Relaxed structures from a DFT study of an O vacancy holding one H in amorphous Ga-Zn oxide (Ga:Zn = 5:1)

They can include metastable forms and reference structures, such as a clean host or a free molecule. Learned potentials proposed many of the starting structures, and made any amorphous part.

A periodic cell (Ga60HO101Zn12, charge -1), relaxed in HSE06:
174
Lattice="12.7669 0 0 0 12.7669 0 0 0 12.7669" pbc="T T T"
O 7.696 0.43 0.077
O 11.002 3.93 0.09
O 0.829 5.186 0.095
O 5.475 11.53 0.106
Ga 3.706 7.079 0.19
O 12.283 12.149 0.165
O 0.608 2.145 0.321
O 12.017 9.179 0.294
Ga 11.809 1.127 0.407
Ga 5.872 9.784 0.378
Ga 7.128 2.199 0.494
Ga 1.214 8.97 0.579
Ga 1.325 11.777 0.731
O 2.763 0.227 0.759
Zn 10.974 10.864 0.892
O 5.838 4.014 0.99
O 10.568 6.544 0.953
O 4.6 8.595 1.02
O 7.603 9.707 1.084
O 2.885 3.046 1.218
O 8.084 5.959 1.325
Zn 8.283 11.8 1.359
Zn 4.509 12.564 1.46
O 3.017 6.08 1.581
Ga 1.796 1.558 1.717
O 0.568 7.635 1.798
Ga 11.471 8.008 1.763
Ga 4.565 3.016 1.919
Ga 11.264 3.637 1.882
Ga 1.095 5.869 1.891
O 1.728 10.266 1.888
O 11.19 1.807 2.054
O 7.876 2.264 2.168
Ga 6.651 5.241 2.212
O 10.183 9.368 2.23
O 0.754 0.066 2.265
O 5.325 1.4 2.256
O 0.053 4.326 2.485
Ga 9.656 6.164 2.618
O 10.123 11.942 2.647
Ga 8.219 8.88 2.668
O 5.344 6.441 2.837
Ga 4.898 8.227 2.824
O 9.89 4.361 2.85
O 7.217 12.14 2.976
O 4.437 11.345 3.073
Ga 6.981 1.155 3.341
Ga 3.652 5.631 3.334
O 6.341 9.182 3.336
O 11.256 7.045 3.38
Ga 2.818 10.493 3.355
Ga 10.493 0.81 3.459
O 4.311 3.899 3.537
O 1.616 2.097 3.603
O 8.49 7.242 3.564
O 7.006 4.235 3.718
O 1.758 5.516 3.683
Ga 8.669 3.354 3.831
O 3.436 8.786 3.804
Ga 6.111 10.95 3.801
Ga 10.167 10.588 3.941
Ga 0.953 0.369 4.025
Ga 0.828 3.762 4.142
O 9.084 1.602 4.274
O 8.638 9.636 4.358
O 11.968 0.462 4.601
O 1.921 11.652 4.618
Ga 11.828 7.981 4.826
O 11.695 9.864 4.768
Ga 5.559 3.486 4.866
O 6.295 1.74 5
O 12.013 3.201 5.018
O 3.704 6.339 5.104
Ga 8.711 8.048 5.39
O 9.156 4.191 5.47
Ga 1.872 6.152 5.577
O 0.558 7.419 5.645
O 6.598 11.154 5.578
O 9.895 11.541 5.644
Zn 3.703 8.377 5.737
O 1.613 4.33 5.852
O 10.426 7.59 5.999
Ga 12.217 1.512 6.134
O 4.163 2.595 6.193
Ga 10.753 3.843 6.204
O 3.745 10.294 6.185
O 6.141 4.447 6.309
O 7.496 7.034 6.303
Zn 5.166 6.033 6.4
Ga 11.603 10.932 6.404
Ga 2.147 11.149 6.41
O 1.249 1.553 6.562
Zn 7.977 5.147 6.609
Ga 8.335 11.198 6.611
Ga 5.561 1.532 6.773
Ga 2.45 2.946 6.769
O 0.719 10.082 6.848
Ga 5.298 10.96 6.832
O 5.066 7.843 7.067
O 8.402 9.304 7.11
O 2.505 7.51 7.193
O 12.183 12.554 7.157
O 11.069 2.358 7.278
O 10.87 5.083 7.546
O 5.053 12.662 7.478
Ga 10.955 6.893 7.63
Ga 6.805 8.291 7.613
Ga 0.93 8.413 7.636
O 2.452 12.316 7.783
O 10.881 10.282 7.971
H 9.327 0.972 8.07
O 6.496 2.242 8.156
O 5.995 10.001 8.23
Ga 0.84 0.23 8.307
O 4.555 5.515 8.35
O 12.484 7.347 8.368
O 2.422 3.508 8.508
Zn 6.096 4.137 8.489
O 7.96 4.804 8.566
Ga 3.767 7.222 8.557
Ga 9.545 9.266 8.813
Ga 10.845 1.369 8.912
Zn 8.196 1.886 8.898
O 9.671 7.398 8.881
Ga 7.552 11.704 8.983
Ga 3.96 12.479 9.009
O 7.015 7.458 9.231
O 12.729 1.507 9.274
Zn 10.917 4.34 9.281
O 1.476 8.812 9.547
Ga 11.582 11.09 9.537
Ga 3.42 4.616 9.599
Ga 8.4 6.208 9.637
O 0.568 11.557 9.595
Zn 1.008 3.034 9.723
O 9.876 2.766 9.838
O 2.526 6.219 9.799
O 8.377 10.258 9.832
O 3.524 10.852 9.811
O 3.45 1.11 9.935
O 4.485 8.228 9.911
Ga 5.174 9.976 9.949
O 5.844 11.815 10.041
O 10.602 12.567 9.957
O 7.925 0.36 10.287
O 5.069 3.85 10.326
O 10.944 9.597 10.321
Ga 1.818 10.428 10.343
O 12.478 4.275 10.375
Ga 1.309 7.294 10.597
Ga 5.987 7.413 10.806
Ga 4.227 2.305 10.979
O 2.641 3.424 11.133
O 9.903 5.311 11.056
O 7.457 6.175 11.313
O 12.359 6.991 11.275
Ga 9.39 0.032 11.425
O 6.279 9.22 11.419
Ga 11.185 8.364 11.571
Ga 6.317 12.737 11.623
Ga 9.687 3.247 11.668
Zn 8.454 9.711 11.721
Zn 6.228 4.64 11.822
Ga 11.945 5.232 11.852
O 4.968 6.323 11.928
O 9.406 8.048 11.891
O 5.502 1.608 12.108
O 7.893 3.353 12.053
O 1.598 10.453 12.149
O 10.285 1.463 12.181
O 2.188 7.817 12.219
Ga 9.005 6.332 12.485
O 9.427 11.277 12.497
Ga 1.683 3.608 12.661

A periodic cell (Ga60O102Zn12), relaxed in r2SCAN:
174
Lattice="12.7669 0 0 0 12.7669 0 0 0 12.7669" pbc="T T T"
O 12.33 12.195 0.02
Ga 3.676 7.036 0.135
O 10.962 3.972 0.151
O 0.844 5.24 0.206
O 12.015 9.226 0.25
O 5.302 11.454 0.167
O 0.599 2.227 0.341
Ga 7.128 2.157 0.307
Ga 5.871 9.735 0.347
Ga 11.839 1.148 0.372
Ga 1.231 8.992 0.509
Ga 1.36 11.81 0.624
O 2.762 0.301 0.684
Zn 11.017 10.928 0.744
O 10.632 6.541 0.836
O 5.883 3.988 0.907
O 4.62 8.517 0.953
O 7.619 9.726 1.015
O 2.908 3.079 1.259
O 8.144 5.924 1.286
Zn 8.294 11.78 1.267
Zn 4.425 12.599 1.52
O 3.054 6.094 1.594
Ga 1.795 1.596 1.714
Ga 11.49 8.019 1.699
O 0.585 7.679 1.786
O 1.729 10.292 1.799
O 7.928 2.145 1.923
Ga 4.625 3 1.916
Ga 11.263 3.606 1.934
O 11.188 1.779 2.029
Ga 1.126 5.909 1.977
O 0.74 0.071 2.173
Ga 6.717 5.154 2.203
O 10.13 9.308 2.179
O 5.322 1.37 2.315
O 10.149 11.898 2.494
O 0.014 4.344 2.578
Ga 9.677 6.142 2.553
Ga 8.183 8.871 2.623
O 5.409 6.373 2.83
Ga 4.892 8.139 2.76
O 9.905 4.357 2.909
O 7.243 12.111 2.908
O 4.363 11.345 3.044
O 6.327 9.162 3.219
Ga 7.067 1.176 3.253
Ga 3.714 5.556 3.34
O 11.26 7.005 3.295
Ga 2.774 10.439 3.301
Ga 10.454 0.747 3.385
O 8.49 7.223 3.52
O 1.552 2.072 3.623
O 4.363 3.827 3.56
O 7.042 4.102 3.657
O 1.812 5.487 3.695
O 3.432 8.741 3.733
Ga 6.045 10.945 3.653
Ga 10.247 10.499 3.769
Ga 0.902 0.319 3.944
Ga 8.696 3.386 3.935
O 9.012 1.563 4.156
Ga 0.756 3.726 4.21
O 8.651 9.62 4.374
O 11.926 0.402 4.533
O 1.858 11.6 4.549
O 11.748 9.78 4.642
Ga 11.847 7.907 4.761
O 6.384 1.598 5.035
O 11.922 3.102 5.108
Ga 5.319 3.205 5.086
O 3.744 6.316 5.09
Ga 8.723 7.927 5.327
O 6.511 11.009 5.432
O 9.99 11.53 5.42
O 9.143 4.121 5.592
Ga 1.901 6.135 5.575
O 0.554 7.382 5.627
Zn 3.712 8.35 5.664
O 1.481 4.352 5.888
O 10.441 7.509 5.944
Ga 12.109 1.399 6.119
O 3.716 10.251 6.144
Ga 8.343 10.974 6.06
O 4.06 2.612 6.27
O 6.136 4.403 6.257
Zn 5.258 6.053 6.317
O 7.527 6.966 6.329
Ga 11.658 10.879 6.272
Ga 2.124 11.12 6.341
Ga 10.712 3.717 6.363
O 1.106 1.645 6.698
Zn 7.94 5.059 6.706
Ga 6.53 0.978 6.816
Ga 2.398 2.989 6.799
O 0.709 10.038 6.77
Ga 5.276 10.908 6.783
O 5.095 7.865 7.005
O 8.405 9.328 7.028
O 2.515 7.495 7.137
O 12.239 12.478 7.086
O 10.787 2.067 7.283
O 7.823 12.372 7.287
O 5.116 12.629 7.41
O 10.896 5.018 7.631
Ga 10.962 6.855 7.599
Ga 6.82 8.309 7.582
Ga 0.923 8.378 7.576
O 2.458 12.356 7.637
O 10.9 10.254 7.835
O 6.686 2.21 8.123
Ga 0.878 0.324 8.219
O 6.074 10.04 8.19
Zn 5.875 3.97 8.252
O 4.57 5.537 8.309
O 12.494 7.305 8.359
O 2.384 3.581 8.539
Ga 3.783 7.245 8.5
O 7.89 4.67 8.673
Ga 9.562 9.292 8.711
O 9.645 7.396 8.813
Ga 3.915 12.584 8.818
Ga 11.005 1.478 9.057
Ga 7.594 11.918 9.08
O 7.028 7.453 9.194
O 0.059 1.564 9.328
Zn 8.035 2.57 9.431
Zn 11.041 4.537 9.439
Ga 11.624 11.121 9.366
O 1.484 8.849 9.47
O 0.608 11.609 9.494
Ga 3.44 4.668 9.587
Ga 8.378 6.175 9.621
O 8.434 10.394 9.692
O 3.579 10.935 9.685
O 10 2.855 9.818
Zn 1.041 3.118 9.81
O 2.534 6.267 9.755
O 4.495 8.285 9.846
O 10.601 12.6 9.785
O 3.401 1.094 9.915
Ga 5.208 10.031 9.871
O 8.127 0.632 10.067
O 5.965 11.842 10.098
O 5.078 3.792 10.244
O 10.962 9.647 10.214
Ga 1.866 10.479 10.24
Ga 1.29 7.332 10.528
O 12.53 4.323 10.571
Ga 5.964 7.431 10.75
Ga 4.178 2.304 10.95
O 9.861 5.326 11.02
O 2.666 3.482 11.17
Ga 9.374 0.073 11.33
O 7.422 6.192 11.316
O 12.35 7.036 11.257
O 6.319 9.247 11.361
Ga 11.185 8.435 11.494
Zn 8.431 9.758 11.592
O 7.873 3.218 11.719
Ga 9.746 3.276 11.683
Zn 6.159 4.663 11.748
Ga 6.086 12.642 11.745
O 4.895 6.292 11.796
O 9.399 8.103 11.814
Ga 11.961 5.339 12.035
O 10.314 1.474 12.122
O 5.422 1.59 12.127
O 1.636 10.472 12.055
O 2.176 7.813 12.166
Ga 8.997 6.392 12.433
O 9.459 11.289 12.374
O 7.647 0.323 12.65
Ga 1.711 3.671 12.704

A periodic cell (Ga60HO101Zn12, charge +1), relaxed in r2SCAN:
174
Lattice="12.7669 0 0 0 12.7669 0 0 0 12.7669" pbc="T T T"
O 10.957 3.966 0.133
O 5.48 11.559 0.079
O 12.244 12.185 0.134
O 7.676 0.505 0.166
O 0.808 5.239 0.206
Ga 3.687 7.076 0.178
O 0.564 2.213 0.338
O 12.006 9.229 0.323
Ga 11.784 1.16 0.418
Ga 5.866 9.811 0.386
Ga 7.134 2.268 0.523
Ga 1.218 8.992 0.587
O 2.707 0.277 0.715
Ga 1.28 11.806 0.713
O 10.603 6.537 0.938
Zn 10.949 10.892 0.877
O 5.877 3.998 1.031
O 4.598 8.6 1.002
O 7.591 9.743 1.116
O 2.829 3.112 1.255
O 8.118 5.961 1.357
Zn 8.269 11.815 1.359
Zn 4.424 12.528 1.385
O 3.024 6.109 1.612
Ga 1.764 1.599 1.717
O 0.571 7.681 1.84
Ga 11.473 8.035 1.768
Ga 4.512 3.072 1.917
Ga 11.252 3.661 1.922
O 1.713 10.311 1.885
Ga 1.095 5.911 1.975
O 11.112 1.825 2.07
O 0.699 0.111 2.249
O 5.177 1.398 2.213
Ga 6.661 5.287 2.243
O 10.154 9.367 2.243
O 7.841 2.246 2.289
O 0.016 4.343 2.599
Ga 9.66 6.176 2.636
O 10.103 11.941 2.639
Ga 8.192 8.887 2.691
Ga 4.875 8.24 2.808
O 5.353 6.459 2.855
O 9.9 4.372 2.977
O 4.429 11.35 3.044
O 7.188 12.137 2.985
Ga 6.723 1.107 3.219
Ga 3.659 5.66 3.362
O 11.257 7.029 3.369
O 6.322 9.164 3.381
Ga 2.807 10.494 3.35
Ga 10.541 0.763 3.472
O 1.608 2.104 3.643
O 4.321 3.916 3.571
O 8.479 7.245 3.593
O 1.772 5.544 3.735
Ga 8.611 3.309 3.765
O 7.03 4.326 3.795
O 3.405 8.777 3.797
Ga 6.086 10.934 3.815
Ga 10.163 10.566 3.925
Ga 0.969 0.358 4.013
Ga 0.836 3.762 4.212
O 9.221 1.618 4.436
O 8.616 9.659 4.389
O 11.99 0.42 4.619
O 1.927 11.658 4.624
Ga 11.822 7.951 4.828
O 11.683 9.834 4.763
O 6.328 1.782 4.924
Ga 5.572 3.565 4.906
O 3.751 6.336 5.143
O 12.025 3.146 5.191
Ga 8.692 8.052 5.407
Ga 1.904 6.17 5.636
O 6.589 11.212 5.589
O 9.918 11.589 5.627
O 9.04 3.874 5.678
O 0.523 7.385 5.695
Zn 3.723 8.389 5.718
O 1.642 4.329 5.886
O 10.405 7.512 5.988
Ga 12.168 1.425 6.189
O 4.197 2.575 6.24
O 3.763 10.305 6.169
Zn 8.777 1.855 6.319
Ga 10.765 3.824 6.303
O 7.467 7.013 6.313
O 6.145 4.419 6.433
Zn 5.247 6.096 6.41
Ga 11.646 10.917 6.374
Ga 2.159 11.147 6.421
Ga 5.549 1.407 6.614
Zn 7.998 5.177 6.645
Ga 8.358 11.178 6.595
O 1.204 1.598 6.674
Ga 2.467 2.956 6.827
O 0.722 10.08 6.837
Ga 5.304 10.944 6.858
O 5.075 7.906 7.081
O 8.408 9.297 7.098
O 10.636 2.042 7.217
O 2.509 7.53 7.18
O 12.234 12.526 7.181
O 7.197 1.89 7.477
O 5.106 12.671 7.518
O 10.934 5.045 7.606
Ga 10.981 6.891 7.63
Ga 0.915 8.409 7.636
Ga 6.813 8.316 7.654
O 2.506 12.327 7.775
O 10.896 10.267 7.931
Ga 0.915 0.301 8.296
O 6.032 10.037 8.271
H 7.362 1.559 8.376
O 4.576 5.605 8.381
O 12.506 7.308 8.408
O 2.454 3.586 8.534
Zn 6.152 4.409 8.591
O 7.997 4.852 8.59
Ga 3.753 7.294 8.571
Ga 9.578 9.278 8.829
O 9.701 7.413 8.88
Ga 7.559 11.727 9.003
Ga 10.962 1.532 9.107
Ga 3.986 12.485 9.065
O 0.033 1.645 9.222
O 7.029 7.456 9.254
Zn 11.017 4.532 9.436
Ga 11.586 11.169 9.447
O 1.451 8.849 9.532
Ga 3.456 4.687 9.631
O 0.563 11.664 9.612
Ga 8.451 6.239 9.699
O 10.044 2.901 9.849
Zn 1.05 3.17 9.762
O 2.519 6.271 9.794
O 8.376 10.259 9.814
O 3.493 10.864 9.835
O 10.508 12.644 9.787
O 3.45 1.203 9.854
O 4.486 8.266 9.941
Ga 5.162 10.014 9.988
O 5.777 11.87 10.028
O 5.151 3.83 10.24
O 7.876 0.311 10.338
O 10.958 9.7 10.318
Ga 1.776 10.464 10.341
O 12.584 4.395 10.52
Ga 1.275 7.324 10.589
Ga 5.984 7.431 10.825
Ga 4.232 2.331 10.981
O 9.898 5.383 11.042
O 2.715 3.519 11.18
O 12.338 7.057 11.311
Ga 9.379 0.052 11.385
O 7.456 6.213 11.363
O 6.302 9.245 11.43
Ga 6.357 0.021 11.621
Ga 9.69 3.264 11.649
Ga 11.187 8.458 11.571
Zn 8.419 9.743 11.714
Zn 6.255 4.657 11.83
O 4.939 6.287 11.901
O 9.41 8.103 11.898
Ga 11.933 5.332 11.999
O 10.292 1.474 12.134
O 5.503 1.655 12.109
O 7.921 3.429 12.116
O 1.563 10.474 12.147
O 2.174 7.832 12.216
Ga 9.014 6.384 12.507
O 9.402 11.31 12.478
Ga 1.656 3.671 12.663

A periodic cell (Ga60HO101Zn12, charge +1), relaxed in HSE06:
174
Lattice="12.7669 0 0 0 12.7669 0 0 0 12.7669" pbc="T T T"
O 10.964 3.979 0.129
O 5.498 11.562 0.08
O 7.684 0.509 0.154
O 0.82 5.222 0.209
Ga 3.701 7.09 0.195
O 12.247 12.19 0.153
O 0.57 2.209 0.342
O 12.003 9.218 0.323
Ga 11.787 1.163 0.418
Ga 5.878 9.813 0.382
Ga 7.143 2.267 0.514
Ga 1.211 8.993 0.596
O 2.704 0.268 0.722
Ga 1.28 11.802 0.719
Zn 10.949 10.89 0.878
O 5.875 4.006 1.034
O 10.586 6.548 0.952
O 4.615 8.607 1.011
O 7.598 9.745 1.113
O 2.837 3.099 1.255
O 8.112 5.957 1.355
Zn 8.264 11.819 1.358
Zn 4.427 12.526 1.382
O 3.027 6.12 1.618
Ga 1.766 1.592 1.718
O 0.563 7.672 1.834
Ga 11.467 8.035 1.772
Ga 4.518 3.075 1.916
Ga 11.252 3.667 1.918
O 1.719 10.307 1.887
Ga 1.098 5.909 1.973
O 11.114 1.832 2.064
O 5.177 1.403 2.204
Ga 6.66 5.288 2.247
O 0.709 0.107 2.255
O 7.83 2.25 2.282
O 10.161 9.376 2.251
O 0.01 4.347 2.602
Ga 9.656 6.18 2.633
Ga 8.204 8.899 2.691
O 10.104 11.945 2.656
Ga 4.889 8.245 2.814
O 5.353 6.463 2.858
O 9.896 4.375 2.966
O 7.178 12.146 2.981
O 4.427 11.356 3.05
Ga 6.715 1.113 3.209
Ga 3.66 5.662 3.362
O 11.248 7.042 3.374
O 6.331 9.179 3.368
Ga 2.812 10.497 3.353
Ga 10.546 0.771 3.467
O 1.605 2.098 3.639
O 4.334 3.924 3.564
O 8.481 7.256 3.581
O 1.775 5.528 3.724
Ga 8.615 3.311 3.756
O 7.034 4.319 3.79
O 3.425 8.789 3.799
Ga 6.085 10.941 3.812
Ga 10.164 10.572 3.938
Ga 0.969 0.355 4.014
Ga 0.835 3.754 4.206
O 9.225 1.629 4.424
O 8.624 9.654 4.391
O 11.993 0.442 4.614
O 1.927 11.657 4.627
Ga 11.821 7.952 4.833
O 11.675 9.833 4.78
O 6.309 1.776 4.912
Ga 5.575 3.558 4.9
O 3.731 6.343 5.137
O 12.034 3.155 5.205
Ga 8.692 8.048 5.401
Ga 1.892 6.162 5.62
O 6.584 11.204 5.586
O 9.91 11.581 5.639
O 9.049 3.876 5.677
O 0.528 7.379 5.682
Zn 3.712 8.392 5.728
O 1.651 4.324 5.873
O 10.402 7.512 5.985
Ga 12.176 1.431 6.189
O 4.194 2.571 6.241
O 3.758 10.308 6.177
Zn 8.792 1.859 6.313
Ga 10.768 3.827 6.307
O 7.474 7.015 6.309
O 6.132 4.421 6.422
Zn 5.215 6.086 6.409
Ga 11.636 10.912 6.388
Ga 2.155 11.144 6.422
Ga 5.54 1.398 6.603
Zn 7.984 5.171 6.64
Ga 8.35 11.163 6.597
O 1.206 1.597 6.677
Ga 2.465 2.953 6.825
O 0.722 10.076 6.843
Ga 5.304 10.942 6.856
O 5.074 7.896 7.078
O 8.401 9.29 7.101
O 10.645 2.044 7.22
O 2.505 7.536 7.19
O 12.237 12.524 7.164
O 7.196 1.862 7.454
O 5.086 12.666 7.504
O 10.939 5.05 7.603
Ga 10.97 6.893 7.625
Ga 6.81 8.306 7.65
Ga 0.92 8.415 7.651
O 2.492 12.315 7.784
O 10.88 10.283 7.946
Ga 0.9 0.282 8.295
O 6.02 10.027 8.264
H 7.36 1.548 8.353
O 4.562 5.602 8.376
O 12.485 7.336 8.392
O 2.451 3.586 8.53
Zn 6.142 4.419 8.595
O 7.985 4.859 8.589
Ga 3.754 7.293 8.57
Ga 9.572 9.274 8.828
O 9.691 7.411 8.874
Ga 7.561 11.719 9.008
Ga 10.964 1.529 9.111
Ga 3.982 12.481 9.061
O 0.031 1.629 9.218
O 7.02 7.45 9.252
Zn 11.009 4.535 9.437
O 1.449 8.848 9.549
Ga 11.569 11.165 9.469
Ga 3.446 4.685 9.625
O 0.549 11.65 9.614
Ga 8.443 6.241 9.698
O 3.482 1.207 9.845
Zn 1.055 3.15 9.761
O 2.526 6.272 9.807
O 8.375 10.25 9.815
O 10.51 12.649 9.802
O 10.052 2.897 9.854
O 4.488 8.267 9.932
O 3.491 10.872 9.851
Ga 5.159 10.014 9.98
O 5.779 11.867 10.021
O 5.14 3.848 10.247
O 7.875 0.3 10.339
O 10.956 9.684 10.321
Ga 1.773 10.467 10.348
O 12.585 4.381 10.509
Ga 1.3 7.332 10.613
Ga 5.984 7.441 10.825
Ga 4.243 2.337 10.973
O 9.893 5.383 11.04
O 2.712 3.504 11.179
O 12.356 7.048 11.316
Ga 9.37 0.064 11.396
O 7.459 6.221 11.36
O 6.292 9.249 11.426
Ga 6.358 0.022 11.613
Ga 9.696 3.272 11.649
Ga 11.194 8.441 11.57
Zn 8.441 9.742 11.714
Zn 6.257 4.671 11.842
O 4.949 6.312 11.914
O 9.42 8.095 11.898
Ga 11.96 5.316 11.984
O 10.298 1.481 12.135
O 5.516 1.66 12.096
O 7.931 3.432 12.122
O 2.184 7.839 12.236
O 1.551 10.473 12.152
Ga 9.016 6.381 12.508
O 9.406 11.319 12.479
Ga 1.67 3.658 12.669

A periodic cell (Ga60HO101Zn12, charge +1), relaxed in r2SCAN:
174
Lattice="12.7669 0 0 0 12.7669 0 0 0 12.7669" pbc="T T T"
O 5.448 11.547 0.008
O 10.948 3.94 0.137
O 12.234 12.161 0.137
O 7.636 0.483 0.173
O 0.794 5.221 0.212
Ga 3.682 7.06 0.162
O 0.554 2.191 0.343
O 11.999 9.21 0.313
Ga 11.775 1.135 0.432
Ga 5.853 9.815 0.363
Ga 7.125 2.253 0.527
Ga 1.214 8.971 0.583
O 2.699 0.257 0.71
Ga 1.274 11.783 0.714
O 10.605 6.508 0.936
Zn 10.939 10.873 0.874
O 5.873 3.981 1.032
O 4.605 8.586 0.979
O 7.583 9.732 1.09
O 2.819 3.094 1.252
O 8.119 5.932 1.357
Zn 8.27 11.819 1.357
Zn 4.429 12.514 1.353
O 3.022 6.097 1.602
Ga 1.759 1.578 1.716
O 0.565 7.663 1.836
Ga 11.466 8.015 1.758
Ga 4.504 3.051 1.91
Ga 11.242 3.637 1.93
O 1.714 10.286 1.883
Ga 1.091 5.893 1.974
O 11.109 1.801 2.084
O 0.695 0.085 2.247
O 5.176 1.377 2.195
O 10.143 9.352 2.223
O 7.845 2.225 2.292
Ga 6.663 5.26 2.251
O 0.006 4.324 2.606
Ga 9.661 6.146 2.634
O 10.093 11.927 2.641
Ga 8.195 8.871 2.676
O 5.352 6.439 2.846
Ga 4.886 8.22 2.785
O 9.895 4.345 2.996
O 4.443 11.319 3.017
O 7.189 12.114 2.99
Ga 6.716 1.085 3.209
Ga 2.821 10.47 3.337
Ga 3.66 5.639 3.352
O 11.253 7.018 3.364
O 6.335 9.144 3.357
Ga 10.532 0.746 3.493
O 1.604 2.075 3.641
O 4.319 3.894 3.566
O 8.484 7.225 3.58
O 1.774 5.526 3.725
Ga 8.603 3.276 3.786
O 7.028 4.31 3.807
O 3.422 8.751 3.785
Ga 6.091 10.908 3.819
Ga 10.162 10.553 3.926
Ga 0.972 0.326 4.01
Ga 0.825 3.728 4.21
O 8.626 9.63 4.383
O 9.223 1.597 4.469
O 11.995 0.377 4.625
O 1.952 11.636 4.618
O 11.697 9.82 4.739
Ga 11.84 7.939 4.814
O 6.324 1.768 4.901
Ga 5.564 3.532 4.909
O 3.749 6.294 5.145
O 12.016 3.106 5.189
Ga 8.722 8.025 5.383
Ga 1.9 6.134 5.626
O 6.6 11.136 5.6
O 9.925 11.552 5.638
O 9.011 3.828 5.709
O 0.528 7.356 5.694
Zn 3.738 8.343 5.704
O 1.646 4.292 5.87
O 10.431 7.51 5.988
Ga 12.168 1.393 6.191
O 4.21 2.539 6.247
O 3.774 10.249 6.188
Ga 10.743 3.761 6.309
O 7.518 7 6.313
Zn 8.681 1.82 6.368
Ga 11.668 10.898 6.358
Ga 2.182 11.119 6.414
O 6.152 4.36 6.459
Zn 5.187 6.005 6.459
Ga 5.596 1.388 6.63
Ga 8.361 11.165 6.618
O 1.208 1.572 6.681
Zn 7.99 5.159 6.655
Ga 2.478 2.926 6.826
O 0.736 10.054 6.811
Ga 5.322 10.88 6.879
O 5.091 7.851 7.062
O 8.425 9.303 7.133
O 10.633 2.004 7.22
O 2.52 7.505 7.18
O 12.238 12.499 7.192
O 5.057 12.615 7.462
O 7.201 1.521 7.579
O 10.961 5 7.594
Ga 11.017 6.838 7.608
Ga 6.823 8.259 7.627
Ga 0.93 8.392 7.627
O 2.494 12.281 7.786
O 10.941 10.231 7.919
Ga 0.92 0.284 8.301
O 6.058 9.973 8.296
O 4.604 5.598 8.413
O 12.524 7.293 8.408
O 2.445 3.606 8.517
Zn 6.169 4.321 8.624
O 7.996 4.835 8.597
Ga 3.759 7.288 8.581
Ga 7.461 12.612 8.645
Ga 9.643 9.215 8.785
O 9.734 7.358 8.862
Ga 10.968 1.521 9.095
Ga 3.982 12.503 9.051
O 0.037 1.626 9.229
O 7.067 7.467 9.259
Zn 11.025 4.514 9.438
H 7.558 10.126 9.357
Ga 11.597 11.154 9.435
O 1.462 8.844 9.524
Ga 3.456 4.678 9.633
O 0.567 11.649 9.627
Ga 8.462 6.216 9.704
O 3.4 1.223 9.814
Zn 1.054 3.157 9.754
O 2.528 6.267 9.798
O 8.418 10.186 9.806
O 10.505 12.623 9.762
O 10.066 2.885 9.863
O 4.493 8.284 9.933
O 3.511 10.894 9.886
O 5.778 12.013 9.923
Ga 5.167 10.057 9.975
O 5.137 3.81 10.252
O 10.929 9.696 10.312
Ga 1.789 10.453 10.346
O 7.896 0.435 10.365
O 12.592 4.387 10.524
Ga 1.267 7.311 10.574
Ga 5.983 7.434 10.803
Ga 4.204 2.309 10.972
O 9.898 5.368 11.043
O 2.697 3.51 11.177
O 12.333 7.043 11.302
Ga 9.393 0.026 11.351
O 7.451 6.204 11.361
O 6.315 9.274 11.393
Ga 6.35 0.038 11.583
Ga 11.184 8.443 11.559
Ga 9.684 3.225 11.656
Zn 6.248 4.647 11.833
Zn 8.416 9.707 11.773
O 4.94 6.287 11.883
O 9.413 8.074 11.899
Ga 11.92 5.315 12.001
O 10.283 1.439 12.146
O 5.474 1.649 12.106
O 7.92 3.417 12.127
O 1.555 10.454 12.148
O 2.166 7.814 12.207
Ga 9.011 6.353 12.507
O 9.392 11.297 12.455
Ga 1.639 3.652 12.662
